Relaxed structures: P6422 TaSi2(10-10) on I-4 BAsO4(100)

3 cells of TaSi2(10-10) on 3 of BAsO4(100), with [1-21-3] along [011]; the film is strained by +1.4% and −4.5% in the plane and +1.0% along its normal. The learned potential PET-MAD placed the film on the substrate, for up to three pairs of terminations. DFT then relaxed up to 6 Å on each side of the interface, with the rest of the substrate held and the rest of the film rigid, and the same atoms of each slab alone.

The interface (27 As, 27 B, 108 O, 54 Si and 27 Ta atoms), relaxed in r2SCAN+rVV10:
243
Lattice="4.4472 6.8046 0 -8.8945 6.8046 0 0 0 48" pbc="T T F"
O -1.49 4.058 7.413
O -5.938 10.863 7.413
O -1.49 10.863 7.413
O -3.524 5.933 8.105
O 0.923 5.933 8.105
O -3.524 12.737 8.105
As -2.167 4.945 8.552
As 2.28 4.945 8.552
As -2.167 11.75 8.552
B -4.31 6.535 9.048
B 0.138 6.535 9.048
B -4.31 13.34 9.048
O -5.6 6.198 9.297
O -1.153 6.198 9.297
O 3.295 6.198 9.297
O -8.195 7.59 9.757
O -3.748 7.59 9.757
O 0.7 7.59 9.757
O -2.9 4.258 9.952
O 1.547 4.258 9.952
O -2.9 11.063 9.952
O -1.248 2.603 10.234
O -5.695 9.407 10.234
O -1.248 9.407 10.234
B -2.234 3.441 10.936
B 2.213 3.441 10.936
B -2.234 10.245 10.936
As -0.03 1.728 10.985
As -4.477 8.532 10.985
As -0.03 8.532 10.985
O -3.239 2.638 11.668
O 1.208 2.638 11.668
O -3.239 9.442 11.668
O -1.5 4.206 11.96
O -5.947 11.011 11.96
O -1.5 11.011 11.96
O -0.732 0.8 12.202
O -5.18 7.605 12.202
O -0.732 7.605 12.202
O -3.455 6.006 12.468
O 0.993 6.006 12.468
O -3.455 12.811 12.468
B 0 0 13.194
As -6.671 5.103 13.194
As -2.224 5.103 13.194
As 2.224 5.103 13.194
B -4.447 6.805 13.194
B 0 6.805 13.194
O -5.439 6.006 13.928
O -0.992 6.006 13.928
O 3.455 6.006 13.928
O -8.161 7.603 14.186
O -3.714 7.603 14.186
O 0.734 7.603 14.186
O -2.957 4.2 14.426
O 1.49 4.201 14.426
O -2.957 11.005 14.426
O -1.232 2.604 14.684
O -5.679 9.409 14.684
O -1.232 9.409 14.684
As 0 1.701 15.418
B -2.224 3.402 15.418
B 2.224 3.402 15.418
As -4.447 8.506 15.418
As 0 8.506 15.418
B -2.224 10.207 15.418
O -3.216 2.604 16.152
O 1.232 2.604 16.152
O -3.216 9.409 16.152
O -1.49 4.2 16.41
O -5.937 11.005 16.41
O -1.49 11.005 16.41
O -0.734 0.798 16.65
O -5.181 7.603 16.65
O -0.734 7.603 16.65
O -3.455 6.006 16.908
O 0.992 6.006 16.908
O -3.455 12.811 16.908
B 0 0 17.642
As -6.671 5.103 17.642
As -2.224 5.103 17.642
As 2.224 5.103 17.642
B -4.447 6.805 17.642
B 0 6.805 17.642
O -5.439 6.006 18.375
O -0.992 6.006 18.375
O 3.455 6.006 18.375
O -8.161 7.603 18.634
O -3.714 7.603 18.634
O 0.734 7.603 18.634
O -2.957 4.2 18.873
O 1.49 4.201 18.873
O -2.957 11.005 18.873
O -1.232 2.604 19.132
O -5.679 9.409 19.132
O -1.232 9.409 19.132
As 0 1.701 19.865
B -2.224 3.402 19.865
B 2.224 3.402 19.865
As -4.447 8.506 19.865
As 0 8.506 19.865
B -2.224 10.207 19.865
O -3.216 2.604 20.599
O 1.232 2.604 20.599
O -3.216 9.409 20.599
O -1.49 4.2 20.857
O -5.937 11.005 20.857
O -1.49 11.005 20.857
O -0.734 0.798 21.097
O -5.181 7.603 21.097
O -0.734 7.603 21.097
O -3.455 6.006 21.355
O 0.992 6.006 21.355
O -3.455 12.811 21.355
As -2.208 5.121 22.087
As 2.211 5.096 22.069
B -4.449 6.785 22.067
B 0.004 6.83 22.091
B 4.435 6.784 22.079
As -2.232 11.897 22.103
O -5.442 6.004 22.803
O -0.976 6.022 22.812
O 3.432 5.993 22.812
O -3.687 7.567 23.041
O 0.727 7.691 23.038
O -8.182 7.561 23.102
O 1.493 4.129 23.253
O -2.904 4.237 23.337
O -2.964 11.095 23.397
O -5.641 9.371 23.517
O -1.184 2.645 23.646
O -1.146 9.65 23.635
As -4.409 8.478 24.241
B -6.639 10.158 24.231
As 0.026 1.702 24.308
As 0.028 8.625 24.266
B -2.173 3.491 24.389
B -2.215 10.307 24.43
O 1.297 2.548 25.011
O -3.182 9.316 24.986
O -3.179 2.648 25.059
O -5.944 11.001 25.206
O -1.494 4.297 25.365
O -0.758 7.654 25.396
O -5.16 7.583 25.484
O -0.685 0.804 25.583
O 0.935 5.999 25.569
O -1.732 11.034 25.565
O -3.263 6.202 25.863
B 4.265 6.55 26.34
B -4.476 6.651 26.26
B 0.014 6.873 26.338
As 2.042 5.019 26.37
O -7.81 6.16 26.359
As -2.261 4.991 26.777
As -2.914 11.199 26.928
O 3.286 5.922 27.138
O -0.92 6.123 27.237
O 0.748 7.689 27.276
O -5.074 6.295 27.428
O 1.243 4.101 27.497
O -5.519 9.381 28.189
Ta -5.762 5.399 28.926
Ta 0 7.372 28.974
Ta 1.654 2.992 29.153
Si -4.836 9.216 29.688
Si -0.826 3.091 29.754
Si -2.358 7.807 29.825
Si -0.768 9.707 29.862
Si -3.656 12.308 29.906
Si -3.6 4.686 29.957
Si 2.299 7.096 29.957
Si 0.732 5.158 30.299
Si -6.602 7.476 30.348
Ta -5.767 11.49 31.123
Ta -0.064 0.953 31.17
Ta -2.864 2.526 31.158
Ta -1.586 5.562 31.2
Ta -4.272 6.979 31.198
Ta -3.011 10.08 31.193
Si 1.509 2.87 31.9
Si -5.866 5.115 31.884
Si 0.006 7.44 31.896
Si -0.821 3.229 32.535
Si -3.569 4.772 32.604
Si 2.355 7.07 32.57
Si -2.292 7.79 32.575
Si -5.037 9.328 32.577
Si -3.763 12.286 32.565
Ta 0.771 5.15 33.179
Ta -6.634 7.408 33.186
Ta -0.695 9.678 33.25
Si -0.121 1.065 33.878
Si -2.756 2.407 33.883
Si -1.604 5.612 33.882
Si -4.248 6.955 33.889
Si -3.087 10.146 33.887
Si -5.738 11.485 33.862
Si 1.517 2.876 34.489
Si -5.895 5.148 34.502
Si 0.037 7.404 34.499
Ta -0.837 3.268 35.328
Ta -3.538 4.754 35.325
Ta 2.392 7.023 35.325
Ta -2.32 7.804 35.328
Ta -5.02 9.291 35.325
Ta -3.802 12.341 35.328
Si 0.781 5.144 36.054
Si -6.631 7.412 36.054
Si -0.702 9.68 36.054
Si -0.067 0.979 36.73
Si -2.822 2.51 36.735
Si 3.107 4.778 36.735
Si -1.55 5.515 36.73
Si -4.304 7.046 36.735
Si -3.032 10.052 36.73
Ta 1.518 2.877 37.349
Ta -5.894 5.145 37.349
Ta 0.036 7.413 37.349
Si -0.86 3.372 38.025
Si -3.514 4.65 38.025
Si 2.416 6.918 38.025
Si -2.343 7.908 38.025
Si -4.996 9.186 38.025
Si -3.825 12.445 38.025
Si 0.779 5.141 38.83
Si -6.633 7.41 38.83
Si -0.704 9.678 38.83
Ta -0.139 1.068 39.436
Ta -2.75 2.421 39.44
Ta -1.621 5.604 39.436
Ta -4.232 6.957 39.44
Ta -3.103 10.141 39.436
Ta -5.715 11.494 39.44
Si 1.521 2.876 40.172
Si -5.891 5.144 40.172
Si 0.039 7.412 40.172
Si -0.703 3.546 40.697
Si -3.659 4.487 40.699
Si 2.271 6.755 40.699
Si -2.185 8.083 40.697
Si -5.141 9.023 40.699
Si -3.668 12.619 40.697

The strained slab of P6422 TaSi2(10-10) alone (54 Si and 27 Ta atoms), relaxed in r2SCAN+rVV10:
81
Lattice="4.4472 6.8046 0 -8.8945 6.8046 0 0 0 25.6" pbc="T T F"
Ta 1.524 2.832 7.086
Ta -5.888 5.1 7.086
Ta 0.042 7.368 7.086
Si -0.903 3.085 7.406
Si -3.459 4.874 7.396
Si 2.471 7.142 7.396
Si -2.385 7.621 7.406
Si -4.941 9.411 7.396
Si -3.868 12.157 7.406
Si 0.779 5.1 8.071
Si -6.633 7.368 8.071
Si -0.703 9.636 8.071
Ta -0.074 0.973 8.939
Ta -2.811 2.436 8.939
Ta -1.556 5.51 8.939
Ta -4.294 6.972 8.939
Ta -3.039 10.046 8.939
Ta -5.776 11.509 8.939
Si 1.524 2.837 9.707
Si -5.889 5.106 9.707
Si 0.041 7.374 9.707
Si -0.807 3.19 10.322
Si -3.56 4.753 10.32
Si 2.37 7.021 10.321
Si -2.29 7.727 10.322
Si -5.042 9.29 10.32
Si -3.772 12.263 10.322
Ta 0.782 5.105 10.974
Ta -6.63 7.374 10.974
Ta -0.7 9.642 10.974
Si -0.125 1.029 11.65
Si -2.759 2.377 11.651
Si -1.607 5.566 11.65
Si -4.241 6.914 11.651
Si -3.09 10.102 11.65
Si -5.724 11.45 11.651
Si 1.523 2.837 12.285
Si -5.889 5.105 12.285
Si 0.04 7.374 12.285
Ta -0.833 3.228 13.097
Ta -3.533 4.714 13.094
Ta 2.396 6.982 13.094
Ta -2.315 7.764 13.097
Ta -5.016 9.251 13.094
Ta -3.798 12.301 13.097
Si 0.785 5.104 13.823
Si -6.627 7.372 13.823
Si -0.698 9.64 13.823
Si -0.063 0.939 14.499
Si -2.818 2.47 14.504
Si -1.545 5.475 14.499
Si -4.3 7.006 14.504
Si -3.027 10.011 14.499
Si -5.783 11.543 14.504
Ta 1.522 2.837 15.118
Ta -5.89 5.105 15.118
Ta 0.04 7.373 15.118
Si -0.856 3.332 15.794
Si -3.509 4.61 15.794
Si 2.42 6.878 15.794
Si -2.338 7.868 15.794
Si -4.992 9.146 15.794
Si -3.821 12.405 15.794
Si 0.783 5.101 16.599
Si -6.629 7.369 16.599
Si -0.699 9.638 16.599
Ta -0.134 1.028 17.205
Ta -2.745 2.381 17.209
Ta -1.617 5.564 17.205
Ta -4.228 6.917 17.209
Ta -3.099 10.101 17.205
Ta -5.71 11.454 17.209
Si 1.525 2.836 17.941
Si -5.887 5.104 17.941
Si 0.043 7.372 17.941
Si -0.699 3.506 18.467
Si -3.655 4.447 18.468
Si 2.275 6.715 18.468
Si -2.181 8.043 18.467
Si -5.137 8.983 18.468
Si -3.663 12.579 18.467

The interface (27 As, 27 B, 108 O, 54 Si and 27 Ta atoms), relaxed in r2SCAN+rVV10:
243
Lattice="4.4472 6.8046 0 -8.8945 6.8046 0 0 0 48" pbc="T T F"
O -1.49 4.058 7.281
O -5.938 10.863 7.281
O -1.49 10.863 7.281
O -3.524 5.933 7.972
O 0.923 5.933 7.972
O -3.524 12.737 7.972
As -2.167 4.945 8.42
As 2.28 4.945 8.42
As -2.167 11.75 8.42
B -4.31 6.535 8.916
B 0.138 6.535 8.916
B -4.31 13.34 8.916
O -5.6 6.198 9.165
O -1.153 6.198 9.165
O 3.295 6.198 9.165
O -8.195 7.59 9.624
O -3.748 7.59 9.624
O 0.7 7.59 9.624
O -2.9 4.258 9.82
O 1.547 4.258 9.82
O -2.9 11.063 9.82
O -1.248 2.603 10.101
O -5.695 9.407 10.101
O -1.248 9.407 10.101
B -2.234 3.441 10.804
B 2.213 3.441 10.804
B -2.234 10.245 10.804
As -0.03 1.728 10.852
As -4.477 8.532 10.852
As -0.03 8.532 10.852
O -3.239 2.638 11.535
O 1.208 2.638 11.535
O -3.239 9.442 11.535
O -1.5 4.206 11.828
O -5.947 11.011 11.828
O -1.5 11.011 11.828
O -0.732 0.8 12.07
O -5.18 7.605 12.07
O -0.732 7.605 12.07
O -3.455 6.006 12.335
O 0.993 6.006 12.335
O -3.455 12.811 12.335
B 0 0 13.062
As -6.671 5.103 13.062
As -2.224 5.103 13.062
As 2.224 5.103 13.062
B -4.447 6.805 13.062
B 0 6.805 13.062
O -5.439 6.006 13.796
O -0.992 6.006 13.796
O 3.455 6.006 13.796
O -8.161 7.603 14.054
O -3.714 7.603 14.054
O 0.734 7.603 14.054
O -2.957 4.2 14.294
O 1.49 4.201 14.294
O -2.957 11.005 14.294
O -1.232 2.604 14.552
O -5.679 9.409 14.552
O -1.232 9.409 14.552
As 0 1.701 15.286
B -2.224 3.402 15.286
B 2.224 3.402 15.286
As -4.447 8.506 15.286
As 0 8.506 15.286
B -2.224 10.207 15.286
O -3.216 2.604 16.019
O 1.232 2.604 16.019
O -3.216 9.409 16.019
O -1.49 4.2 16.278
O -5.937 11.005 16.278
O -1.49 11.005 16.278
O -0.734 0.798 16.517
O -5.181 7.603 16.517
O -0.734 7.603 16.517
O -3.455 6.006 16.776
O 0.992 6.006 16.776
O -3.455 12.811 16.776
B 0 0 17.509
As -6.671 5.103 17.509
As -2.224 5.103 17.509
As 2.224 5.103 17.509
B -4.447 6.805 17.509
B 0 6.805 17.509
O -5.439 6.006 18.243
O -0.992 6.006 18.243
O 3.455 6.006 18.243
O -8.161 7.603 18.501
O -3.714 7.603 18.501
O 0.734 7.603 18.501
O -2.957 4.2 18.741
O 1.49 4.201 18.741
O -2.957 11.005 18.741
O -1.232 2.604 18.999
O -5.679 9.409 18.999
O -1.232 9.409 18.999
As 0 1.701 19.733
B -2.224 3.402 19.733
B 2.224 3.402 19.733
As -4.447 8.506 19.733
As 0 8.506 19.733
B -2.224 10.207 19.733
O -3.216 2.604 20.466
O 1.232 2.604 20.466
O -3.216 9.409 20.466
O -1.49 4.2 20.725
O -5.937 11.005 20.725
O -1.49 11.005 20.725
O -0.734 0.798 20.965
O -5.181 7.603 20.965
O -0.734 7.603 20.965
O -3.455 6.006 21.223
O 0.992 6.006 21.223
O -3.455 12.811 21.223
As -6.67 5.109 21.943
B -4.446 6.803 21.945
B -0.009 6.792 21.949
As -2.235 5.09 21.951
As 2.207 5.09 21.956
B 4.43 6.793 21.961
O -5.442 6.006 22.681
O -1.008 5.997 22.675
O 3.439 5.99 22.673
O -3.718 7.615 22.932
O 0.719 7.59 22.949
O -8.198 7.56 22.993
O -2.982 4.151 23.13
O 1.467 4.217 23.189
O -2.949 10.995 23.157
O -5.711 9.419 23.383
O -1.277 2.538 23.462
O -1.236 9.39 23.503
As -4.457 8.575 24.1
As -0.014 1.71 24.192
B -2.239 3.414 24.183
B 2.212 3.428 24.198
As 0.009 8.477 24.189
B -2.239 10.219 24.18
O -3.249 2.606 24.92
O 1.225 2.59 24.891
O -3.253 9.441 24.897
O -1.568 4.254 25.102
O -5.953 10.944 25.179
O -1.554 11.064 25.16
O -0.681 7.537 25.422
O -5.187 7.658 25.351
O -0.659 0.916 25.574
O 1.095 5.979 25.737
O -3.234 6.331 25.662
O -7.784 6.224 25.839
B -4.486 6.636 25.972
B -0.14 6.397 26.06
B 0.12 0.184 26.489
As -2.388 4.891 26.528
As -6.652 5.095 26.479
As 2.438 5.079 26.567
O -5.235 5.951 26.947
O -0.954 5.828 26.997
O 1.641 3.864 27.59
O -2.764 10.972 27.731
O -0.046 0.273 27.797
O -1.779 3.4 28.704
Si 1.761 3.956 29.282
Si 3.789 6.911 29.38
Si 0.279 8.493 29.478
Si -2.393 4.608 29.589
Si -3.885 9.144 29.582
Si -2.542 11.084 29.632
Si -5.643 6.22 29.678
Si -0.979 6.513 30.038
Si 0.514 2.087 30.099
Ta 1.44 6.207 30.646
Ta -1.889 2.303 30.677
Ta -4.623 3.945 30.726
Ta -3.388 6.9 30.716
Ta -4.88 11.432 30.704
Ta -6.032 8.489 30.76
Si -0.269 4.325 31.345
Si -7.711 6.549 31.324
Si -1.75 8.803 31.35
Si 2.044 3.951 32.144
Si 0.571 8.473 32.124
Si -2.605 4.619 32.156
Si -5.364 6.222 32.177
Si 3.344 6.888 32.165
Si -4.06 9.164 32.161
Ta -2.488 11.091 32.723
Ta 0.47 2.019 32.755
Ta -1.015 6.549 32.776
Si -1.904 2.477 33.438
Si -4.574 3.81 33.441
Si 1.365 6.103 33.419
Si -3.378 7.013 33.44
Si -6.054 8.368 33.448
Si -4.867 11.539 33.426
Si -0.27 4.284 34.026
Si -7.684 6.552 34.026
Si -1.754 8.822 34.034
Ta 2.085 3.893 34.866
Ta -2.627 4.675 34.868
Ta -5.327 6.161 34.866
Ta 3.303 6.943 34.868
Ta 0.603 8.429 34.866
Ta -4.109 9.211 34.868
Si 0.472 2.016 35.588
Si -1.01 6.553 35.588
Si -2.493 11.089 35.588
Si -1.871 2.363 36.286
Si -4.598 3.939 36.289
Si 1.331 6.207 36.289
Si -3.353 6.9 36.286
Si -6.081 8.475 36.289
Si -4.836 11.436 36.286
Ta -0.272 4.284 36.869
Ta -7.684 6.552 36.869
Ta -1.754 8.821 36.869
Si 2.086 3.847 37.635
Si -2.629 4.719 37.636
Si -5.326 6.115 37.635
Si 3.3 6.987 37.636
Si 0.603 8.383 37.635
Si -4.112 9.255 37.636
Si 0.47 2.015 38.133
Si -1.012 6.551 38.133
Si -2.495 11.088 38.133
Ta -1.864 2.394 39.005
Ta -4.608 3.905 39.009
Ta 1.322 6.174 39.009
Ta -3.346 6.931 39.005
Ta -6.09 8.442 39.009
Ta -4.829 11.467 39.005
Si -0.267 4.278 39.796
Si -7.679 6.546 39.796
Si -1.75 8.815 39.796
Si 2.163 3.836 40.52
Si -2.686 4.728 40.506
Si -5.249 6.104 40.52
Si 3.244 6.996 40.506
Si 0.68 8.372 40.52
Si -4.169 9.264 40.506
Ta 0.477 2.014 40.755
Ta -1.006 6.551 40.755
Ta -2.488 11.087 40.755

The strained slab of P6422 TaSi2(10-10) alone (54 Si and 27 Ta atoms), relaxed in r2SCAN+rVV10:
81
Lattice="4.4472 6.8046 0 -8.8945 6.8046 0 0 0 25.6" pbc="T T F"
Si 1.736 3.925 7.119
Si -2.408 4.65 7.119
Si -5.676 6.193 7.119
Si 3.522 6.918 7.119
Si 0.253 8.461 7.119
Si -3.89 9.186 7.119
Si 0.405 2.019 7.616
Si -1.078 6.556 7.616
Si -2.56 11.092 7.616
Ta -1.975 2.364 8.361
Ta -4.627 3.942 8.361
Ta 1.303 6.21 8.361
Ta -3.458 6.901 8.361
Ta -6.11 8.479 8.361
Ta -4.94 11.437 8.361
Si -0.336 4.287 8.96
Si -7.748 6.555 8.96
Si -1.819 8.823 8.96
Si 1.975 3.941 9.772
Si -2.648 4.633 9.773
Si -5.437 6.21 9.772
Si 3.281 6.901 9.773
Si 0.492 8.478 9.772
Si -4.131 9.169 9.773
Ta 0.405 2.019 10.399
Ta -1.078 6.555 10.399
Ta -2.56 11.091 10.399
Si -1.969 2.484 11.072
Si -4.633 3.821 11.072
Si 1.296 6.089 11.072
Si -3.451 7.02 11.072
Si -6.116 8.358 11.072
Si -4.934 11.556 11.072
Si -0.337 4.287 11.68
Si -7.749 6.555 11.68
Si -1.819 8.823 11.68
Ta 2.019 3.895 12.511
Ta -2.693 4.677 12.514
Ta -5.393 6.163 12.511
Ta 3.237 6.945 12.514
Ta 0.537 8.432 12.511
Ta -4.175 9.213 12.514
Si 0.406 2.019 13.233
Si -1.076 6.555 13.233
Si -2.559 11.091 13.233
Si -1.937 2.365 13.931
Si -4.664 3.941 13.934
Si 1.265 6.209 13.934
Si -3.419 6.902 13.931
Si -6.147 8.477 13.934
Si -4.902 11.438 13.931
Ta -0.338 4.287 14.515
Ta -7.75 6.555 14.515
Ta -1.82 8.823 14.515
Si 2.02 3.849 15.281
Si -2.695 4.721 15.281
Si -5.392 6.117 15.281
Si 3.234 6.989 15.281
Si 0.537 8.386 15.281
Si -4.178 9.257 15.281
Si 0.404 2.017 15.779
Si -1.078 6.554 15.779
Si -2.561 11.09 15.779
Ta -1.93 2.397 16.65
Ta -4.673 3.908 16.655
Ta 1.256 6.176 16.655
Ta -3.412 6.933 16.65
Ta -6.156 8.444 16.655
Ta -4.894 11.47 16.65
Si -0.333 4.281 17.441
Si -7.745 6.549 17.441
Si -1.816 8.817 17.441
Si 2.097 3.838 18.165
Si -2.752 4.73 18.151
Si -5.315 6.106 18.165
Si 3.178 6.999 18.151
Si 0.615 8.375 18.165
Si -4.234 9.267 18.151
Ta 0.411 2.017 18.401
Ta -1.072 6.553 18.401
Ta -2.554 11.09 18.401
